Relaxed structures from a DFT study of an O vacancy near the interface of amorphous SiO2 on amorphous InGaZnO4 (model 2)

They can include metastable forms and reference structures, such as a clean host or a free molecule. Learned potentials proposed many of the starting structures, and made any amorphous part.

A reaction's end (Ga20H2In20O149Si35Zn20), relaxed in HSE06:
246
Lattice="11 0 0 0 11 0 0 0 26.7144" pbc="T T T"
O 1.268 6.942 0.054
O 3.502 9.071 0.111
In 10.936 9.083 0.124
Zn 8.931 1.14 0.205
O 6.922 1.428 0.174
Zn 10.546 3.468 0.632
O 6.765 6.687 0.708
O 6.742 9.279 0.949
Zn 5.883 10.994 0.903
O 9.674 10.574 0.992
Ga 2.533 10.549 1.086
Zn 2.708 7.619 1.268
O 9.908 7.909 1.521
H 5.239 4.246 1.599
O 9.344 2.379 1.747
Zn 2.221 2.669 1.67
Zn 10.924 6.274 1.699
O 4.224 0.025 1.778
O 4.016 6.324 1.758
O 1.471 9.187 1.794
O 0.823 4.164 1.944
O 8.975 5.259 2.042
O 1.589 0.907 2.075
H 5.727 4.138 2.152
In 8.521 9.257 2.293
Zn 10.478 0.798 2.446
In 5.812 6.702 2.61
O 1.43 6.783 2.943
In 8.069 3.456 2.981
O 3.291 3.387 3.053
In 2.934 5.395 3.323
O 7.475 7.746 3.436
O 6.579 2.134 3.492
Ga 4.52 10.283 3.48
Ga 1.519 8.536 3.628
O 8.889 10.883 3.553
Ga 8.638 6.191 3.696
O 3.455 8.801 3.735
O 6.898 5.194 3.753
O 6.318 10.259 3.77
In 0.281 3.684 3.904
Zn 4.721 2.473 4.004
Zn 1.887 0.76 4.119
O 0.197 1.686 4.2
O 4.517 6.364 4.444
O 3.807 0.677 4.469
Ga 7.294 0.717 4.489
O 9.374 4.1 4.506
O 0.863 10.015 4.576
O 9.96 6.912 4.666
Zn 10.065 0.165 5.149
Zn 6.872 8.749 5.139
O 1.624 4.731 5.162
Ga 5.812 5.229 5.364
O 1.762 7.818 5.549
Ga 3.697 7.815 5.471
O 4.592 3.767 5.553
O 8.614 1.42 5.653
O 5.015 9.096 5.97
O 8.281 9.644 6.142
Ga 2.842 3.7 6.207
In 0.205 6.408 6.199
O 6.646 6.79 6.204
O 6.152 1.009 6.259
O 2.482 1.88 6.4
O 7.095 4.263 6.43
Ga 1.085 9.523 6.441
In 4.248 0.182 6.521
In 9.09 3.284 6.479
O 0.03 0.046 6.884
O 3.931 6.77 7.037
O 9.568 5.316 7.244
Zn 7.859 0.421 7.306
Zn 6.21 2.735 7.296
O 2.682 9.935 7.261
Ga 0.951 1.521 7.434
O 10.949 3.054 7.434
Ga 7.761 5.837 7.355
Zn 5.54 7.808 7.503
O 10.87 8.395 7.475
Ga 9.042 8.876 7.593
O 2.861 4.197 7.955
O 8.078 2.295 8.164
O 1.061 6.145 8.207
Ga 2.969 6.042 8.392
O 8.225 7.439 8.383
O 4.424 0.643 8.61
Zn -0.001 4.544 8.702
O 8.373 10.154 8.81
Zn 3.339 2.542 8.892
O 5.426 3.096 9.018
O 1.671 1.46 9.126
O 7.192 5.288 9.089
O 5.418 8.772 9.083
Ga 0.648 7.861 9.25
In 3.548 9.743 9.169
O 2.564 7.786 9.559
O 4.195 5.824 9.817
Ga 8.714 6.201 9.838
Ga 8.606 2.717 9.855
Ga 5.654 4.685 9.928
O 0.484 9.601 10.069
Zn 9.814 10.592 10.064
O 9.958 1.525 10.216
O 9.482 4.401 10.189
O 10.324 7.096 10.259
In 7.041 8.978 10.303
In 5.295 1.37 10.418
Ga 0.69 1.995 10.552
O 3.724 2.668 10.864
O 1.041 3.806 10.877
O 7.351 2.161 11.126
O 3.476 10.574 11.066
Ga 3.7 7.095 11.155
O 7.868 7.151 11.195
O 6.09 10.653 11.305
O 8.707 9.747 11.55
Ga 2.737 3.904 11.685
O 5.92 4.763 11.759
In 1.566 10.114 11.755
Zn 10.564 4.67 11.943
O 5.29 7.875 11.905
O 0.927 1.103 12.128
O 2.996 5.673 12.245
In 9.644 7.956 12.264
O 2.693 8.261 12.286
In 7.61 0.403 12.46
Zn 6.902 3.396 12.692
In 4.386 9.649 12.748
In 6.679 6.431 12.778
O 10.758 6.311 12.854
Zn 1.455 7.031 13.163
O 0.294 9.063 13.297
O 6.179 1.831 13.509
O 2.602 3.413 13.455
O 10.339 3.442 13.626
O 8.076 4.717 13.562
O 8.15 7.574 13.847
O 2.434 10.474 13.807
O 8.958 0.671 13.882
In 0.96 2.104 13.907
O 5.588 10.466 14.18
In 3.479 5.07 14.266
O 5.285 6.2 14.429
Si 1.13 9.84 14.484
Si 9.168 4.066 14.59
Si 5.609 0.97 14.766
O 0.161 0.044 15.013
O 2.173 6.484 15.048
Si 9.524 10.945 15.168
O 4.163 1.514 15.26
O 8.306 2.986 15.439
Si 8.161 8.081 15.379
O 8.981 9.454 15.376
O 4.026 8.206 15.637
Si 5.3 7.211 15.728
O 1.436 8.888 15.745
O 1.645 2.427 15.752
O 9.852 4.975 15.766
O 6.598 8.126 15.828
Si 2.513 7.734 16.03
O 6.602 1.105 16.052
Si 3.166 2.388 16.158
O 3.865 3.964 16.157
O 9.189 0.75 16.518
Si 7.985 1.815 16.494
O 8.853 7.191 16.513
O 5.094 6.191 16.968
Si 9.38 5.791 17.083
Si 4.636 4.717 17.427
O 2.509 7.423 17.597
O 3.179 1.936 17.698
O 5.893 3.849 17.852
O 8.208 5.027 17.89
O 7.956 2.383 18.001
O 10.53 6.112 18.169
O 0.766 0.756 18.408
Si 7.377 3.791 18.497
O 3.607 4.809 18.639
Si 2.037 1.728 18.813
Si 2.548 7.868 19.145
O 9.86 9.751 19.23
O 1.416 3.133 19.308
O 2.945 9.416 19.339
Si 10.854 0.019 19.541
Si 10.842 6.508 19.711
O 1.115 7.488 19.754
O 2.899 1.004 19.987
O 3.626 7.029 19.985
O 7.346 3.82 20.101
Si 3.776 5.44 20.127
O 9.934 1.111 20.327
O 9.692 7.403 20.43
O 0.121 5.117 20.511
Si 2.543 10.507 20.474
Si 9.296 8.966 20.578
O 0.949 10.447 20.599
Si 1.259 3.972 20.679
O 5.246 5.236 20.67
O 7.711 9.014 20.942
O 2.65 4.733 21.034
Si 6.47 4.437 21.312
Si 9.382 0.57 21.759
O 0.977 2.883 21.834
O 9.818 9.964 21.805
O 7.763 0.505 21.854
O 3.184 10.218 21.9
O 7.342 5.495 22.124
O 5.824 3.249 22.189
Si 7.271 9.972 22.204
O 5.686 9.801 22.293
O 10 1.506 22.913
Si 4.381 10.48 22.926
O 4.696 1.043 23.121
Si 0.4 2.27 23.197
O 9.494 4.962 23.435
Si 8.165 5.902 23.449
O 8.795 7.396 23.357
Si 5.208 2.517 23.464
O 7.882 9.726 23.695
O 1.324 1.227 24.039
O 3.898 3.279 24.093
O 0.343 3.467 24.262
O 3.967 9.827 24.334
O 0.801 5.971 24.412
Si 8.871 8.637 24.401
O 6.368 2.502 24.6
Si 10.623 4.866 24.555
O 7.304 5.679 24.758
O 3.07 7.348 24.86
O 10.317 9.113 24.879
Si 3.987 8.595 25.373
Si 1.984 6.303 25.461
O 5.531 8.136 25.518
Si 3.449 3.47 25.626
Si 1.162 1.264 25.663
O 8.153 8.184 25.79
O 2.778 4.911 25.855
O 9.983 4.847 26.066
O 10.748 1.81 26.225
O 2.359 2.357 26.228
Si 6.378 2.823 26.194
O 1.505 10.805 26.249
O 4.782 3.161 26.539
In 7.842 5.012 26.628
Si 6.759 8.062 26.55

A reaction's end (Ga20H2In20O149Si35Zn20), relaxed in HSE06:
246
Lattice="11 0 0 0 11 0 0 0 26.7144" pbc="T T T"
In 0.105 9.111 0.042
O 3.508 9.147 0.097
Zn 9.103 1.183 0.231
O 7.103 1.537 0.15
In 8.65 6.219 0.163
Zn 10.695 3.616 0.658
O 6.759 7.099 0.766
O 6.864 9.68 0.979
O 9.83 10.562 1.009
Ga 2.618 10.589 1.131
H 6.927 4.142 1.162
Zn 2.741 7.625 1.226
O 9.807 7.823 1.228
Zn 6.101 0.478 1.409
Zn 2.368 2.622 1.726
O 4.018 6.305 1.721
O 9.53 2.45 1.794
O 1.505 9.223 1.815
O 4.3 0.051 1.854
O 1.025 4.114 2.061
O 9.152 5.399 2.071
O 1.69 0.904 2.181
In 8.543 9.241 2.259
Zn 10.61 0.777 2.442
Zn 10.771 6.572 2.396
In 7.813 3.437 2.505
In 5.803 6.63 2.586
O 3.609 3.394 2.907
O 1.547 6.881 2.94
O 6.57 1.836 3.231
In 2.888 5.288 3.197
O 7.549 7.645 3.454
Ga 4.566 10.265 3.518
O 8.945 10.804 3.544
Ga 1.665 8.625 3.647
O 6.779 5.113 3.732
In 0.056 3.631 3.816
Ga 8.534 5.952 3.836
O 3.543 8.773 3.758
O 6.359 10.157 3.831
Zn 4.806 2.391 4.009
O 0.163 1.658 4.229
Zn 1.928 0.852 4.302
Ga 7.371 0.628 4.445
O 9.119 4.043 4.357
O 4.45 6.282 4.436
O 10.117 6.691 4.427
O 3.874 0.634 4.549
O 0.935 10.028 4.631
Zn 10.102 0.125 5.146
O 1.553 4.655 5.076
Zn 6.908 8.648 5.139
Ga 5.729 5.17 5.362
Ga 3.722 7.721 5.48
O 8.616 1.356 5.635
O 4.568 3.66 5.569
O 1.796 7.801 5.567
O 5.03 9.012 6.012
Ga 2.777 3.64 6.136
In 0.279 6.35 6.126
O 8.308 9.576 6.134
O 6.639 6.744 6.174
O 6.177 0.974 6.264
O 2.328 1.84 6.274
In 9.003 3.256 6.388
O 7.035 4.233 6.443
Ga 1.1 9.5 6.481
In 4.334 0.051 6.551
O 10.994 10.992 6.924
O 9.544 5.316 7.086
O 3.959 6.679 7.054
Zn 7.871 0.386 7.296
Zn 6.166 2.688 7.304
Ga 7.737 5.801 7.347
O 2.693 9.906 7.298
Ga 0.875 1.515 7.416
O 10.844 3.027 7.389
Zn 5.544 7.747 7.533
O 10.877 8.34 7.463
Ga 9.056 8.839 7.602
O 2.832 4.125 7.897
O 8.056 2.268 8.144
O 1.048 6.089 8.181
Ga 2.955 5.957 8.385
O 8.224 7.395 8.368
O 4.414 0.614 8.619
Zn 10.904 4.535 8.61
O 8.37 10.116 8.811
Zn 3.327 2.514 8.888
O 5.413 3.068 9.036
O 1.636 1.48 9.093
O 7.175 5.27 9.09
O 5.409 8.735 9.104
Ga 0.644 7.821 9.243
In 3.533 9.704 9.203
O 2.551 7.732 9.556
Ga 8.599 2.687 9.829
O 4.158 5.758 9.831
Ga 8.69 6.193 9.848
Ga 5.647 4.657 9.94
O 9.477 4.385 10.146
O 0.49 9.574 10.058
Zn 9.819 10.568 10.056
O 9.952 1.502 10.211
O 10.305 7.085 10.253
In 7.033 8.98 10.316
In 5.287 1.349 10.429
Ga 0.684 1.974 10.559
O 3.698 2.626 10.864
O 1.031 3.768 10.935
O 7.356 2.148 11.127
O 3.461 10.543 11.091
Ga 3.676 7.058 11.161
O 7.848 7.143 11.204
O 6.085 10.64 11.324
O 8.705 9.739 11.553
Ga 2.734 3.868 11.705
O 5.927 4.744 11.768
In 1.543 10.081 11.77
Zn 10.552 4.64 11.946
O 5.257 7.848 11.931
O 0.914 1.075 12.138
O 2.99 5.638 12.263
In 9.627 7.944 12.275
O 2.661 8.228 12.284
In 7.614 0.396 12.471
Zn 6.918 3.381 12.702
O 10.728 6.288 12.846
In 6.663 6.417 12.797
In 4.36 9.624 12.785
Zn 1.44 6.974 13.146
O 0.262 9.051 13.303
O 6.197 1.822 13.532
O 2.628 3.367 13.474
O 8.074 4.698 13.594
O 10.336 3.427 13.663
O 2.413 10.431 13.832
O 8.943 0.656 13.914
In 0.961 2.083 13.922
O 8.129 7.573 13.858
O 5.57 10.466 14.203
In 3.485 5.028 14.286
O 5.278 6.167 14.455
Si 1.1 9.804 14.503
Si 9.17 4.059 14.63
Si 5.617 0.97 14.793
O 0.144 0.013 15.046
O 2.14 6.429 15.016
Si 9.504 10.934 15.206
O 4.171 1.526 15.277
Si 8.123 8.076 15.394
O 8.956 9.443 15.413
O 8.317 2.994 15.509
O 3.98 8.157 15.641
Si 5.276 7.191 15.746
O 1.393 8.825 15.749
O 1.652 2.421 15.766
O 9.853 4.989 15.792
O 6.552 8.138 15.817
Si 2.469 7.665 16.015
O 6.601 1.114 16.088
Si 3.171 2.383 16.186
O 3.864 3.963 16.213
O 8.772 7.163 16.534
O 9.177 0.742 16.557
Si 7.98 1.821 16.56
O 5.098 6.186 17.002
Si 9.375 5.798 17.113
Si 4.671 4.705 17.472
O 2.458 7.278 17.565
O 3.184 1.918 17.72
O 5.952 3.852 17.854
O 8.267 5.004 17.977
O 7.961 2.372 18.082
O 10.53 6.184 18.171
O 0.742 0.788 18.396
Si 7.398 3.796 18.581
O 3.721 4.759 18.746
Si 2.035 1.719 18.83
Si 2.549 7.811 19.085
O 2.91 9.379 19.149
O 9.77 9.812 19.233
O 1.464 3.142 19.333
Si 10.835 0.03 19.52
Si 10.837 6.535 19.727
O 1.147 7.462 19.777
O 3.674 7.044 19.936
O 2.871 0.927 19.979
O 7.311 3.903 20.187
Si 3.821 5.469 20.205
O 10.008 1.156 20.358
O 9.7 7.458 20.446
Si 2.523 10.397 20.358
O 0.098 5.119 20.492
O 0.931 10.342 20.501
Si 9.273 9.017 20.602
Si 1.267 4.004 20.687
O 5.243 5.31 20.893
O 7.694 9.08 21.003
O 2.631 4.804 21.06
Si 6.456 4.43 21.468
O 3.191 9.93 21.727
O 7.807 0.596 21.831
Si 9.43 0.621 21.779
O 1.001 2.913 21.841
O 9.837 10.009 21.817
O 5.803 3.176 22.24
Si 7.27 10.095 22.232
O 5.69 9.98 22.364
O 7.31 5.355 22.457
O 4.22 1.107 22.714
Si 4.238 10.498 22.8
O 10.05 1.54 22.947
Si 0.453 2.312 23.221
Si 4.968 2.371 23.343
O 8.678 7.492 23.391
O 9.679 5.153 23.451
Si 8.268 5.936 23.628
O 7.919 9.878 23.711
O 1.378 1.276 24.069
O 3.838 3.312 24.06
O 0.416 3.524 24.267
O 1.054 6.03 24.269
O 3.828 9.975 24.265
Si 8.871 8.757 24.39
O 5.973 1.844 24.502
Si 10.838 4.989 24.535
O 3.327 7.413 24.787
O 10.352 9.129 24.836
O 7.707 5.745 25.106
Si 4.02 8.783 25.336
Si 2.173 6.428 25.367
O 5.616 8.556 25.481
Si 3.535 3.555 25.628
H 7.333 3.668 25.567
Si 1.256 1.355 25.695
O 8.16 8.376 25.83
Si 6.372 2.622 25.879
O 2.897 5.016 25.859
O 10.324 5.047 26.088
O 10.852 1.915 26.258
O 2.452 2.439 26.262
O 1.576 10.895 26.298
O 4.926 3.226 26.431
O 1.409 7.202 26.562
Si 6.739 8.475 26.607
